Relaxed structures from a DFT study of the 180° domain wall on (11-20) in wurtzite Al0.917Yb0.083N

They can include metastable forms and reference structures, such as a clean host or a free molecule. Learned potentials proposed many of the starting structures, and made any amorphous part.

The alloy with the wall at one place (Al110N120Yb10), relaxed in r2SCAN+rVV10:
240
Lattice="10.0491 0 -0.0008 0 10.9299 0.0121 -0.0022 2.758 23.7427" pbc="T T T"
N 5.422 10.118 0.618
Yb 7.618 10.301 0.703
N 7.885 3.008 0.809
N 0.314 4.817 0.842
N 5.352 4.849 0.833
Al 7.294 4.806 0.784
N 7.941 8.229 0.795
Al 4.754 8.443 0.769
Al 9.819 8.368 0.829
N 2.794 8.48 0.823
Al 2.14 10.238 0.835
N 0.139 10.266 0.825
N 2.776 3.046 0.894
Al 9.803 3.036 0.854
Al 4.718 3.083 0.909
Al 2.217 4.823 0.855
N 7.93 5.777 2.242
Al 4.678 5.755 2.339
N 5.34 7.547 2.328
Al 7.266 7.527 2.338
N 0.294 2.11 2.408
Al 2.169 2.101 2.408
Al 7.325 2.153 2.434
N 5.445 2.322 2.44
Al 9.803 5.745 2.376
N 2.786 5.764 2.376
N 0.365 7.553 2.406
Al 2.249 7.569 2.391
N 2.633 11.19 2.395
Yb 4.833 11.192 2.365
Al 9.79 0.305 2.485
N 7.855 0.357 2.598
N 5.054 4.837 3.906
Al 4.787 8.393 3.941
N 7.891 8.449 3.919
N 7.968 2.874 4.031
N 2.773 2.98 3.982
Al 4.678 3.036 3.975
Al 9.826 2.999 4.013
N 0.31 4.842 3.984
Al 2.255 4.835 3.97
Yb 7.23 4.866 4.04
N 2.859 8.469 3.973
Al 9.787 8.466 3.951
N 0.318 10.281 4.016
Al 2.221 10.279 4.002
Al 7.309 10.266 4.082
N 5.413 10.153 4.203
N 5.464 7.371 5.348
N 5.357 2.118 5.495
Al 4.675 5.697 5.485
N 0.319 7.599 5.528
Al 2.201 7.585 5.542
Al 7.338 7.576 5.521
N 0.358 2.093 5.583
Al 2.249 2.095 5.574
Al 7.29 2.065 5.564
N 2.769 5.761 5.579
Al 9.856 5.77 5.59
N 2.847 11.207 5.56
N 7.91 11.215 5.599
Al 9.792 11.224 5.57
Al 4.772 11.264 5.586
N 8.021 5.873 5.766
N 5.46 4.737 6.894
N 2.865 3.028 7.129
Al 4.788 2.995 7.082
N 7.884 3.013 7.129
Al 9.792 3.003 7.136
N 0.314 4.81 7.146
Al 2.2 4.826 7.141
Al 7.343 4.838 7.143
N 2.684 8.499 7.124
Al 9.767 8.51 7.089
Yb 4.867 8.571 7.063
N 7.806 8.559 7.073
N 0.307 10.326 7.14
Al 2.208 10.331 7.144
Al 7.319 10.412 7.169
N 5.447 10.623 7.192
N 0.357 2.12 8.706
Al 2.264 2.128 8.707
Al 7.271 2.148 8.704
N 5.351 2.215 8.745
Yb 4.862 5.702 8.744
Al 9.771 5.729 8.709
N 2.679 5.756 8.715
N 0.261 7.562 8.65
Al 2.162 7.575 8.683
Al 7.368 7.644 8.684
N 2.853 11.245 8.702
N 7.896 11.308 8.712
Al 9.795 11.254 8.696
N 7.806 5.744 8.774
Al 4.763 11.332 8.753
N 5.511 7.716 8.899
N 7.999 8.692 10.073
N 2.81 8.505 10.243
Al 9.844 8.552 10.191
N 0.377 10.348 10.235
Al 7.263 10.392 10.231
N 2.842 3.021 10.299
N 7.893 2.971 10.282
Al 9.787 2.988 10.288
N 0.317 4.789 10.264
Al 2.199 4.818 10.293
Al 4.726 8.561 10.348
Al 2.261 10.336 10.275
N 5.347 10.365 10.302
Al 4.75 3.006 10.373
Al 7.311 4.747 10.363
N 5.438 4.726 10.556
N 0.291 7.533 11.724
Al 2.254 2.068 11.84
Al 7.258 2.098 11.838
N 2.788 5.745 11.836
Al 9.848 5.709 11.81
Al 2.271 7.55 11.796
Yb 7.422 7.589 11.812
N 2.846 11.221 11.839
Al 9.745 11.219 11.757
N 7.819 11.253 11.815
N 0.325 2.07 11.851
N 5.335 2.079 11.88
N 7.969 5.558 11.856
Al 4.724 5.777 11.916
N 5.183 7.599 11.904
Al 4.774 11.25 11.859
N 9.789 10.16 13.288
Al 0.392 8.446 13.374
N 2.358 3.013 13.492
N 7.349 3.043 13.481
Al 0.439 3.079 13.472
Al 5.439 3.072 13.489
Al 2.89 4.817 13.509
N 4.803 4.831 13.529
Al 8.024 4.775 13.519
N 9.959 4.83 13.467
N 2.327 8.494 13.465
Al 5.391 8.536 13.53
Al 2.971 10.276 13.487
N 4.876 10.32 13.499
Al 7.899 10.326 13.484
N 7.258 8.621 13.681
N 9.772 7.463 14.799
Al 3.002 2.135 15.041
N 4.893 2.131 15.034
Al 7.92 2.201 15.047
N 9.789 2.393 15.047
Al 0.424 5.74 15.002
N 7.351 5.744 15.025
N 2.325 5.781 15.047
Al 5.444 5.75 15.018
Al 2.97 7.574 15.014
N 4.859 7.557 15.021
Al 7.911 7.563 15.038
Yb 0.367 11.29 15.002
Al 5.469 11.251 15.035
N 2.539 11.231 15.051
N 7.411 11.292 15.054
N 2.331 3.05 16.598
Al 0.414 3.126 16.633
Al 5.448 3.056 16.587
N 7.352 3.075 16.62
N 4.841 4.834 16.55
Al 2.936 4.863 16.607
Al 7.957 4.88 16.62
N 9.872 4.934 16.64
Yb 0.34 8.445 16.63
N 2.509 8.519 16.595
Al 5.468 8.458 16.576
Al 3.042 10.328 16.633
N 4.961 10.314 16.64
N 7.431 8.469 16.671
Al 7.869 10.355 16.68
N 9.72 10.442 16.812
N 4.828 7.462 18.025
N 4.828 2.153 18.115
Al 5.44 5.704 18.104
Al 2.924 2.143 18.17
Al 7.962 2.159 18.159
N 9.878 2.185 18.198
N 2.321 5.763 18.18
N 7.358 5.763 18.195
Al 2.957 7.556 18.161
Al 0.419 11.305 18.25
N 2.328 11.258 18.159
Al 5.445 11.322 18.19
N 7.339 11.287 18.242
Al 0.43 5.731 18.256
Al 7.977 7.56 18.274
N 9.852 7.465 18.442
N 4.772 4.766 19.573
Al 5.423 3.021 19.681
N 7.347 3.068 19.687
Al 2.901 4.83 19.733
Al 8.014 4.861 19.743
Al 0.43 3.03 19.781
N 2.325 3.015 19.765
N 9.923 4.819 19.807
Al 0.456 8.525 19.839
N 2.415 8.528 19.764
Yb 5.375 8.577 19.779
N 7.548 8.567 19.8
Al 2.891 10.416 19.771
Al 8.018 10.386 19.781
N 9.932 10.367 19.812
N 4.758 10.622 19.772
Al 7.941 13.113 21.241
N 7.586 5.858 21.29
Al 8.086 7.638 21.342
N 4.82 13.136 21.309
N 9.848 13.065 21.343
N 2.389 5.738 21.373
Yb 5.412 5.674 21.429
Al 0.455 5.771 21.364
Al 2.863 7.605 21.421
N 9.987 7.605 21.41
Al 0.432 11.269 21.377
N 2.318 11.278 21.368
Al 5.43 11.339 21.371
N 7.359 11.285 21.362
Al 2.92 13.08 21.358
N 4.699 7.651 21.558
N 7.312 3.272 22.605
Al 8.051 4.935 22.84
N 7.361 8.498 22.85
N 2.27 3.019 22.928
Al 5.437 3.034 22.865
Al 0.383 3.069 22.879
N 9.954 4.873 22.94
Al 0.435 8.541 22.941
Al 2.9 10.322 22.892
N 4.822 10.338 22.865
Al 7.982 10.257 22.86
N 9.916 10.311 22.878
Al 2.854 4.809 23.013
N 2.322 8.549 22.954
Al 5.424 8.58 22.951
N 4.728 4.692 23.208

The alloy with the wall at one place (Al110N120Yb10), relaxed in r2SCAN+rVV10:
240
Lattice="10.0491 0 -0.0047 0 10.9299 0.0127 -0.0113 2.7592 23.7439" pbc="T T T"
N 0.438 10.147 0.623
Al 9.842 8.439 0.733
N 2.841 3.038 0.796
Al 4.742 3.018 0.839
Al 9.792 3.072 0.79
N 0.319 4.821 0.761
Al 2.245 4.811 0.824
N 2.911 8.47 0.791
Al 4.785 8.484 0.829
Al 2.316 10.25 0.761
N 5.305 10.273 0.835
N 7.864 2.957 0.853
Al 7.253 4.722 0.875
N 5.337 4.776 0.903
Al 7.217 10.3 0.895
N 7.939 8.604 1.055
N 0.448 7.428 2.141
Yb 9.823 0.336 2.322
Al 9.792 5.71 2.303
Al 2.296 7.521 2.305
N 5.324 7.536 2.345
N 2.791 0.298 2.356
Al 4.726 0.283 2.377
N 7.645 0.314 2.439
N 5.294 2.095 2.38
Al 7.194 2.118 2.4
Al 2.279 2.168 2.369
N 0.417 2.368 2.377
N 2.855 5.716 2.378
Al 4.746 5.722 2.38
N 7.872 5.756 2.365
Al 7.222 7.569 2.431
Al 4.741 3.03 3.928
N 7.869 3.038 3.931
N 5.362 4.807 3.896
Al 7.27 4.844 3.944
Al 4.726 8.434 3.912
Yb 9.844 8.421 3.946
N 2.841 3.036 3.966
Al 9.789 3.097 3.96
Al 2.232 4.847 3.957
N 0.321 4.907 3.966
N 2.77 8.443 3.955
N 7.672 8.497 3.999
Al 2.321 10.328 4.003
N 5.233 10.284 3.981
Al 7.153 10.305 3.995
N 0.471 10.418 4.142
Al 4.751 5.672 5.445
N 5.353 7.431 5.364
Al 2.236 2.131 5.528
N 5.357 2.127 5.454
Al 7.266 2.12 5.483
N 0.327 2.161 5.533
N 2.832 5.724 5.545
N 7.879 5.746 5.509
Al 7.231 7.531 5.526
N 7.872 11.243 5.502
Al 4.744 11.297 5.522
Al 9.771 5.71 5.579
Al 2.221 7.529 5.591
N 2.85 11.25 5.58
Al 9.78 11.282 5.583
N 0.348 7.447 5.764
N 5.429 4.732 6.903
Al 4.764 2.995 7.025
N 7.87 2.992 7.041
Al 7.301 4.804 7.048
N 2.844 3.035 7.099
Al 9.766 3.005 7.107
N 0.271 4.8 7.144
Al 2.177 4.829 7.105
N 2.645 8.516 7.146
N 7.783 8.517 7.097
Yb 4.813 8.567 7.107
Al 2.168 10.346 7.124
Al 7.312 10.399 7.104
N 5.444 10.607 7.098
Al 9.749 8.498 7.169
N 0.257 10.341 7.158
Al 7.263 2.144 8.616
N 0.357 2.104 8.662
Al 2.248 2.125 8.666
N 5.346 2.186 8.658
Yb 4.801 5.656 8.748
N 2.625 5.769 8.691
N 7.802 5.761 8.66
Al 9.742 5.758 8.696
N 0.227 7.586 8.749
Al 2.116 7.586 8.713
Al 7.328 7.594 8.72
N 2.836 11.245 8.686
Al 9.764 11.247 8.728
Al 4.748 11.312 8.684
N 7.865 11.257 8.717
N 5.484 7.635 8.882
N 7.969 3.135 10.011
Al 4.729 2.988 10.238
N 2.794 3.071 10.225
Al 9.857 3.069 10.177
N 2.79 8.494 10.237
N 7.899 8.503 10.233
Al 7.224 10.229 10.189
Al 2.251 10.293 10.226
N 5.297 10.285 10.163
Al 2.15 4.844 10.26
Al 7.34 4.841 10.276
N 0.25 4.873 10.276
Al 4.723 8.531 10.275
Al 9.787 8.543 10.276
N 0.327 10.319 10.252
N 5.452 4.658 10.53
N 4.806 1.92 11.731
Al 5.376 11.113 11.845
N 0.028 2.14 11.86
Al 2.858 2.06 11.853
Yb 7.858 2.087 11.861
Al 0.367 5.808 11.931
N 2.282 5.789 11.901
Al 2.901 7.556 11.901
N 4.817 7.582 11.886
Al 7.959 7.594 11.881
N 9.885 7.604 11.93
N 7.273 11.009 11.867
Al 0.45 11.235 11.906
N 2.349 11.195 11.898
Al 5.488 5.832 11.979
N 7.436 5.79 11.959
N 7.263 8.557 13.299
Al 5.391 8.51 13.409
N 4.805 10.311 13.436
Al 7.934 10.286 13.423
N 9.852 10.317 13.444
Al 0.476 3.041 13.472
N 2.453 3.034 13.484
Yb 5.251 3.04 13.515
Al 7.995 4.847 13.534
Al 2.88 4.934 13.465
N 9.914 4.857 13.495
N 4.731 5.105 13.492
Al 0.467 8.512 13.46
N 2.365 8.501 13.457
Al 2.919 10.316 13.459
N 7.408 3.101 13.663
N 9.891 2.124 15.046
Al 2.938 7.597 15.048
N 4.904 7.604 15.016
N 10.035 7.602 15.04
Al 5.416 11.147 15.028
Al 0.392 11.228 15.023
N 2.277 11.218 15.012
N 7.36 11.203 15.038
Al 2.879 2.077 15.134
Al 7.964 2.119 15.127
N 7.272 5.587 15.096
Al 0.455 5.775 15.074
N 2.343 5.779 15.075
Al 5.391 5.785 15.073
Yb 7.87 7.622 15.108
N 4.763 1.962 15.329
N 4.718 10.184 16.447
Al 0.401 3.065 16.619
N 2.283 3.069 16.625
Al 2.914 4.86 16.634
N 4.819 4.856 16.608
N 9.842 4.874 16.623
Al 0.462 8.507 16.626
N 2.33 8.496 16.622
Al 5.361 8.476 16.618
Al 2.866 10.306 16.575
N 9.905 10.316 16.599
N 7.35 3.011 16.701
Al 5.423 3.081 16.694
Al 7.927 4.82 16.664
Al 8.001 10.365 16.655
N 7.241 8.658 16.9
N 4.725 7.468 18.04
Yb 5.39 11.327 18.144
Al 2.867 2.22 18.221
N 9.913 2.175 18.198
N 2.296 5.747 18.208
Al 5.411 5.746 18.179
Al 0.398 5.767 18.204
N 7.345 5.814 18.21
Al 2.865 7.559 18.175
N 9.901 7.596 18.184
Al 0.421 11.274 18.175
N 2.36 11.281 18.165
N 7.583 11.299 18.194
Al 8.014 2.179 18.252
N 4.733 2.427 18.284
Al 7.996 7.629 18.278
Al 8.071 10.377 19.747
Al 0.408 3.081 19.773
N 2.299 3.084 19.804
N 7.345 3.118 19.77
Al 5.426 3.158 19.829
Al 2.914 4.889 19.793
Al 7.942 4.898 19.777
N 9.85 4.888 19.777
N 4.833 4.953 19.825
Al 0.411 8.5 19.786
N 2.352 8.489 19.786
Yb 5.395 8.459 19.832
Al 2.811 10.363 19.797
N 9.981 10.355 19.768
N 7.592 8.537 19.877
N 4.655 10.438 19.922
N 7.258 11.404 21.098
Al 5.382 11.353 21.324
Al 2.925 13.107 21.349
Al 7.935 13.13 21.317
N 9.844 13.086 21.307
Al 5.44 5.747 21.441
N 7.357 5.745 21.363
Al 0.412 5.755 21.373
N 2.296 5.762 21.368
Al 8.03 7.523 21.407
Al 2.856 7.566 21.411
N 9.927 7.57 21.371
Al 0.425 11.284 21.365
N 2.322 11.299 21.388
N 4.819 13.141 21.378
N 4.709 7.449 21.588
Al 0.447 3.057 22.836
N 9.873 10.318 22.837
N 7.344 3.03 22.933
N 2.369 3.097 22.882
Al 5.413 3.07 22.935
Al 7.932 4.818 22.927
N 9.859 4.832 22.918
Al 2.932 4.864 22.903
N 7.278 8.247 22.925
Al 0.423 8.568 22.89
N 2.348 8.568 22.926
Al 2.956 10.332 22.886
N 4.995 10.32 22.92
Yb 7.656 10.332 22.92
N 4.859 4.833 22.963
Al 5.371 8.42 22.99

The alloy with the wall at one place (Al110N120Yb10), relaxed in r2SCAN+rVV10:
240
Lattice="10.0491 0 0 0 10.9299 0 -0.0223 2.7868 23.7407" pbc="T T T"
N 0.438 10.147 0.625
Al 9.844 8.438 0.739
N 2.842 3.035 0.796
Al 4.743 3.016 0.836
Al 9.793 3.07 0.797
N 0.321 4.819 0.762
Al 2.246 4.809 0.824
N 2.912 8.468 0.793
Al 4.786 8.484 0.828
Al 2.316 10.248 0.762
N 5.306 10.272 0.834
N 7.865 2.956 0.854
Al 7.255 4.721 0.872
N 5.338 4.774 0.897
Al 7.218 10.3 0.896
N 7.94 8.604 1.054
N 0.449 7.428 2.144
Yb 9.824 0.332 2.331
Al 9.795 5.708 2.308
Al 2.297 7.518 2.307
N 5.325 7.533 2.342
N 2.79 0.294 2.359
Al 4.726 0.28 2.377
N 7.646 0.313 2.442
N 5.295 2.091 2.374
Al 7.194 2.116 2.401
Al 2.279 2.165 2.369
N 0.416 2.365 2.38
N 2.855 5.712 2.38
Al 4.746 5.72 2.372
N 7.875 5.755 2.362
Al 7.223 7.568 2.429
Al 4.743 3.025 3.922
N 7.868 3.037 3.936
N 5.363 4.802 3.881
Al 7.271 4.844 3.938
Al 4.729 8.427 3.912
N 2.841 3.03 3.967
Al 9.789 3.095 3.969
Al 2.235 4.842 3.962
N 0.325 4.903 3.967
N 2.772 8.438 3.961
Yb 9.842 8.418 3.954
N 7.671 8.497 3.998
Al 2.32 10.323 4.008
N 5.232 10.278 3.981
Al 7.153 10.305 3.999
N 0.469 10.415 4.15
N 5.356 2.112 5.44
Al 4.752 5.667 5.429
N 5.358 7.426 5.365
Al 2.227 2.121 5.525
Al 7.266 2.117 5.486
N 0.32 2.16 5.543
N 7.89 5.747 5.499
Al 7.234 7.534 5.527
N 7.867 11.241 5.509
Al 4.742 11.288 5.522
N 2.835 5.718 5.551
Al 9.782 5.708 5.584
Al 2.217 7.52 5.592
N 2.847 11.238 5.587
Al 9.773 11.281 5.592
N 0.348 7.446 5.767
N 5.442 4.693 6.848
Al 4.737 2.983 6.998
Al 7.305 4.792 7.018
N 2.828 3.029 7.09
N 7.879 2.994 7.055
Al 9.771 3.009 7.131
Al 2.205 4.826 7.135
N 7.81 8.532 7.088
Yb 4.774 8.575 7.093
Al 2.15 10.336 7.139
Al 7.307 10.4 7.121
N 5.446 10.598 7.101
N 0.293 4.802 7.151
N 2.614 8.502 7.162
Al 9.758 8.5 7.183
N 0.253 10.345 7.17
Al 2.258 2.105 8.645
Al 7.2 2.135 8.58
N 5.271 2.165 8.602
N 7.784 5.763 8.618
N 0.325 2.122 8.68
N 2.697 5.746 8.721
Yb 4.94 5.657 8.702
Al 9.757 5.76 8.674
Al 2.122 7.533 8.703
Al 7.355 7.599 8.674
N 2.804 11.239 8.67
Al 4.733 11.314 8.663
N 7.852 11.291 8.707
Al 9.771 11.288 8.712
N 0.186 7.57 8.755
N 5.479 7.647 8.806
N 7.238 3.191 10.113
N 2.36 3.047 10.292
Al 5.348 3.013 10.284
Al 0.477 3.083 10.313
N 9.833 4.84 10.349
Al 7.909 4.883 10.308
N 2.279 8.495 10.332
N 7.464 8.488 10.318
Al 2.92 10.253 10.3
N 4.835 10.259 10.25
Al 7.96 10.265 10.317
N 9.877 10.331 10.349
Al 2.865 4.835 10.407
Al 0.356 8.525 10.379
Al 5.523 8.543 10.377
N 4.749 4.724 10.625
N 4.787 1.936 11.674
Al 2.883 2.063 11.815
Yb 7.972 2.119 11.805
N 7.268 11.046 11.847
Al 5.394 11.128 11.807
N 0.092 2.126 11.896
Al 0.38 5.78 11.901
N 2.264 5.798 11.906
N 7.356 5.766 11.915
Al 2.916 7.594 11.862
N 4.821 7.62 11.854
Al 7.964 7.59 11.871
N 9.86 7.588 11.933
Al 0.484 11.203 11.885
N 2.357 11.171 11.864
Al 5.424 5.826 11.958
N 7.266 8.564 13.3
Al 5.387 8.525 13.418
N 4.82 10.336 13.429
Al 7.93 10.302 13.424
N 9.859 10.317 13.45
Al 0.506 3.041 13.499
N 2.48 3.037 13.485
Yb 5.247 3.039 13.485
Al 7.977 4.835 13.516
Al 2.884 4.943 13.485
N 9.908 4.855 13.493
N 4.734 5.117 13.518
Al 0.466 8.506 13.471
N 2.374 8.501 13.458
Al 2.929 10.32 13.459
N 7.418 3.072 13.616
Al 2.94 7.6 15.049
N 4.909 7.612 15.019
N 10.033 7.601 15.05
Al 0.398 11.229 15.021
N 2.285 11.225 15.009
Al 5.423 11.158 15.026
N 7.366 11.206 15.04
Al 2.894 2.083 15.132
Al 7.968 2.119 15.109
N 9.897 2.126 15.057
N 7.278 5.578 15.083
Al 0.449 5.775 15.071
N 2.337 5.784 15.085
Al 5.397 5.79 15.083
Yb 7.867 7.621 15.107
N 4.778 1.975 15.316
N 4.723 10.194 16.446
Al 0.406 3.066 16.622
N 2.29 3.071 16.624
Al 2.917 4.864 16.639
N 4.823 4.862 16.616
N 9.846 4.874 16.628
Al 0.465 8.509 16.628
N 2.334 8.5 16.623
Al 5.364 8.485 16.62
Al 2.87 10.311 16.573
N 9.912 10.318 16.604
N 7.356 3.012 16.688
Al 5.428 3.087 16.687
Al 7.932 4.82 16.659
Al 8.007 10.367 16.653
N 7.245 8.661 16.899
N 4.729 7.474 18.041
Yb 5.396 11.33 18.146
Al 2.872 2.222 18.22
Al 8.018 2.182 18.244
N 9.917 2.177 18.203
Al 0.401 5.769 18.204
N 2.299 5.75 18.211
Al 5.415 5.751 18.181
N 7.349 5.816 18.205
Al 2.868 7.562 18.176
N 9.905 7.598 18.189
Al 0.425 11.275 18.175
N 2.363 11.283 18.165
N 7.589 11.301 18.192
N 4.739 2.429 18.279
Al 8 7.631 18.277
Al 8.074 10.379 19.745
Al 0.411 3.082 19.774
N 2.303 3.085 19.804
N 7.348 3.119 19.765
Al 5.429 3.159 19.825
Al 2.916 4.891 19.793
Al 7.945 4.899 19.774
N 9.853 4.889 19.781
N 4.836 4.955 19.825
Al 0.414 8.502 19.787
N 2.355 8.491 19.787
Yb 5.398 8.462 19.833
Al 2.814 10.364 19.796
N 9.984 10.356 19.772
N 7.596 8.539 19.875
N 4.657 10.44 19.921
N 7.26 11.405 21.097
Al 5.384 11.354 21.323
Al 2.927 13.107 21.349
Al 7.936 13.132 21.315
N 9.847 13.086 21.312
Al 5.443 5.747 21.44
N 7.359 5.745 21.361
Al 0.414 5.755 21.373
N 2.297 5.762 21.369
Al 8.032 7.523 21.405
Al 2.858 7.566 21.411
N 9.929 7.57 21.376
Al 0.427 11.284 21.365
N 2.324 11.299 21.389
N 4.822 13.142 21.375
N 4.711 7.449 21.586
Al 0.448 3.057 22.838
N 9.875 10.317 22.842
N 7.346 3.03 22.933
N 2.37 3.095 22.883
Al 5.415 3.07 22.934
Al 7.934 4.818 22.926
N 9.86 4.832 22.924
Al 2.933 4.863 22.903
N 7.28 8.248 22.922
Al 0.425 8.567 22.89
N 2.35 8.567 22.927
Al 2.957 10.331 22.886
N 4.995 10.321 22.919
Yb 7.659 10.333 22.918
N 4.86 4.832 22.961
Al 5.373 8.42 22.987

The alloy with the wall at one place (Al110N120Yb10), relaxed in r2SCAN+rVV10:
240
Lattice="10.0491 0 0 0 10.9299 0 -0.0223 2.7868 23.7407" pbc="T T T"
N 0.445 10.147 0.629
Al 9.849 8.439 0.743
N 2.848 3.038 0.8
Al 4.749 3.018 0.842
Al 9.799 3.072 0.799
N 0.326 4.82 0.765
Al 2.251 4.811 0.827
N 2.917 8.47 0.795
Al 4.792 8.485 0.831
Al 2.322 10.25 0.766
N 5.312 10.273 0.839
N 7.87 2.957 0.856
Al 7.26 4.722 0.876
N 5.344 4.776 0.904
Al 7.223 10.3 0.899
N 7.946 8.605 1.057
N 0.455 7.428 2.146
Yb 9.83 0.335 2.332
Al 9.8 5.71 2.311
Al 2.303 7.521 2.308
N 5.332 7.536 2.345
N 2.8 0.298 2.36
Al 4.734 0.283 2.381
N 7.652 0.314 2.443
N 5.301 2.095 2.382
Al 7.201 2.118 2.402
Al 2.287 2.167 2.372
N 0.424 2.367 2.38
N 2.862 5.715 2.38
Al 4.753 5.722 2.38
N 7.88 5.757 2.366
Al 7.23 7.569 2.432
Al 4.749 3.03 3.929
N 7.877 3.038 3.932
N 5.37 4.806 3.894
Al 7.278 4.843 3.944
Al 4.734 8.433 3.912
N 2.849 3.035 3.97
Al 9.798 3.096 3.968
Al 2.239 4.846 3.958
N 0.329 4.905 3.969
N 2.779 8.443 3.958
Yb 9.852 8.42 3.955
N 7.681 8.498 4
Al 2.33 10.328 4.006
N 5.241 10.284 3.988
Al 7.162 10.305 3.999
N 0.481 10.417 4.146
Al 4.759 5.672 5.44
N 5.363 7.429 5.362
Al 2.245 2.129 5.531
N 5.366 2.128 5.454
Al 7.275 2.119 5.482
N 0.337 2.16 5.537
N 2.84 5.722 5.544
N 7.889 5.747 5.508
Al 7.24 7.531 5.526
N 7.881 11.243 5.504
Al 4.755 11.3 5.528
Al 9.778 5.708 5.586
Al 2.227 7.527 5.591
N 2.861 11.249 5.583
Al 9.789 11.281 5.59
N 0.356 7.444 5.767
N 5.44 4.729 6.892
Al 4.771 2.996 7.025
N 7.882 2.992 7.036
Al 7.311 4.804 7.045
N 2.852 3.035 7.103
Al 9.778 2.999 7.119
N 0.277 4.797 7.148
Al 2.184 4.828 7.106
N 2.645 8.516 7.145
N 7.798 8.521 7.094
Yb 4.811 8.579 7.092
Al 2.179 10.348 7.128
Al 7.325 10.402 7.111
N 5.46 10.615 7.108
Al 9.762 8.495 7.18
N 0.268 10.34 7.16
Al 7.273 2.156 8.608
N 0.372 2.1 8.674
Al 2.268 2.12 8.669
N 5.347 2.207 8.662
Yb 4.82 5.66 8.728
N 2.638 5.766 8.683
N 7.796 5.761 8.657
Al 9.749 5.75 8.703
Al 2.125 7.586 8.707
Al 7.329 7.599 8.703
N 2.86 11.237 8.688
Al 9.777 11.24 8.732
Al 4.783 11.316 8.697
N 7.871 11.259 8.723
N 0.226 7.582 8.758
N 5.477 7.654 8.86
N 7.997 3.167 9.996
Al 9.844 3.064 10.196
N 2.824 8.495 10.249
Al 7.263 10.248 10.245
Al 2.245 10.306 10.239
N 5.342 10.301 10.232
Al 4.731 2.988 10.281
N 2.802 3.051 10.261
N 0.291 4.874 10.301
Al 2.167 4.863 10.278
Al 7.323 4.869 10.303
Al 4.732 8.518 10.301
N 7.884 8.467 10.259
Al 9.763 8.499 10.324
N 0.363 10.29 10.251
N 5.447 4.702 10.569
N 5.276 1.951 11.673
N 0.255 2.114 11.836
Al 2.234 2.094 11.811
Yb 7.481 2.087 11.764
N 2.768 5.781 11.799
Al 2.255 7.58 11.808
N 5.285 7.582 11.814
Al 7.222 7.569 11.775
N 7.996 10.992 11.768
N 2.757 11.219 11.812
Al 4.7 11.177 11.762
Al 9.877 11.161 11.825
Al 4.708 5.819 11.883
N 7.883 5.791 11.877
Al 9.8 5.81 11.861
N 0.335 7.595 11.861
N 7.272 8.603 13.317
Al 5.381 8.549 13.435
N 4.814 10.337 13.442
Al 0.415 3.045 13.52
N 2.416 3.028 13.5
Yb 5.183 3.035 13.522
Al 7.975 4.817 13.546
Al 2.829 4.917 13.504
N 9.929 4.852 13.518
Al 0.495 8.517 13.512
N 2.412 8.502 13.475
Al 2.901 10.314 13.49
Al 7.992 10.276 13.459
N 9.929 10.286 13.519
N 7.407 3.08 13.65
N 4.698 5.085 13.553
N 4.914 7.605 15.019
Al 0.411 11.229 15.05
N 2.287 11.226 15.031
Al 5.426 11.153 15.026
N 7.367 11.204 15.037
Al 7.953 2.115 15.12
N 9.878 2.116 15.074
N 7.272 5.581 15.09
Al 0.447 5.774 15.082
N 2.327 5.789 15.09
Al 5.398 5.784 15.078
Al 2.96 7.594 15.05
Yb 7.87 7.618 15.085
N 10.032 7.594 15.056
Al 2.872 2.078 15.15
N 4.758 1.958 15.349
N 4.731 10.182 16.448
Al 0.396 3.067 16.635
N 2.279 3.074 16.635
Al 2.915 4.865 16.644
N 4.82 4.862 16.619
N 9.839 4.873 16.637
Al 0.466 8.506 16.635
N 2.336 8.495 16.623
Al 5.376 8.476 16.622
Al 2.88 10.303 16.585
N 9.913 10.315 16.622
N 7.348 3.01 16.702
Al 5.422 3.086 16.702
Al 7.925 4.819 16.666
Al 8.008 10.362 16.658
N 7.258 8.65 16.89
N 4.732 7.472 18.044
Yb 5.391 11.333 18.145
Al 2.871 2.223 18.229
N 9.914 2.173 18.213
N 2.3 5.75 18.215
Al 5.415 5.749 18.186
Al 0.402 5.768 18.211
N 7.348 5.814 18.212
Al 2.871 7.562 18.179
N 9.908 7.595 18.196
Al 0.428 11.273 18.187
N 2.368 11.282 18.172
N 7.583 11.296 18.195
Al 8.014 2.178 18.254
N 4.735 2.433 18.293
Al 8.003 7.627 18.276
Al 8.074 10.377 19.748
Al 0.411 3.082 19.782
N 2.302 3.086 19.812
N 7.349 3.118 19.774
Al 5.431 3.16 19.835
Al 2.918 4.891 19.799
Al 7.946 4.898 19.779
N 9.854 4.888 19.788
N 4.837 4.955 19.832
Al 0.417 8.501 19.792
N 2.359 8.491 19.791
Yb 5.4 8.461 19.836
Al 2.818 10.364 19.803
N 9.985 10.355 19.78
N 7.597 8.536 19.875
N 4.661 10.441 19.924
N 7.264 11.404 21.102
Al 5.389 11.354 21.327
Al 7.94 13.131 21.321
N 9.849 13.085 21.32
Al 5.446 5.748 21.446
N 7.362 5.745 21.366
Al 0.417 5.756 21.378
N 2.3 5.763 21.374
Al 8.035 7.523 21.408
Al 2.862 7.567 21.415
N 9.932 7.57 21.38
Al 0.43 11.284 21.371
N 2.327 11.3 21.393
Al 2.93 13.108 21.355
N 4.824 13.142 21.383
N 4.714 7.45 21.591
Al 0.453 3.057 22.843
N 9.879 10.317 22.846
N 7.349 3.03 22.937
N 2.375 3.098 22.887
Al 5.419 3.071 22.939
Al 7.938 4.818 22.93
N 9.865 4.832 22.927
Al 2.938 4.865 22.908
N 7.284 8.248 22.926
Al 0.429 8.568 22.894
N 2.354 8.568 22.929
Al 2.962 10.332 22.89
N 5 10.321 22.922
Yb 7.663 10.333 22.923
N 4.865 4.833 22.967
Al 5.378 8.421 22.993
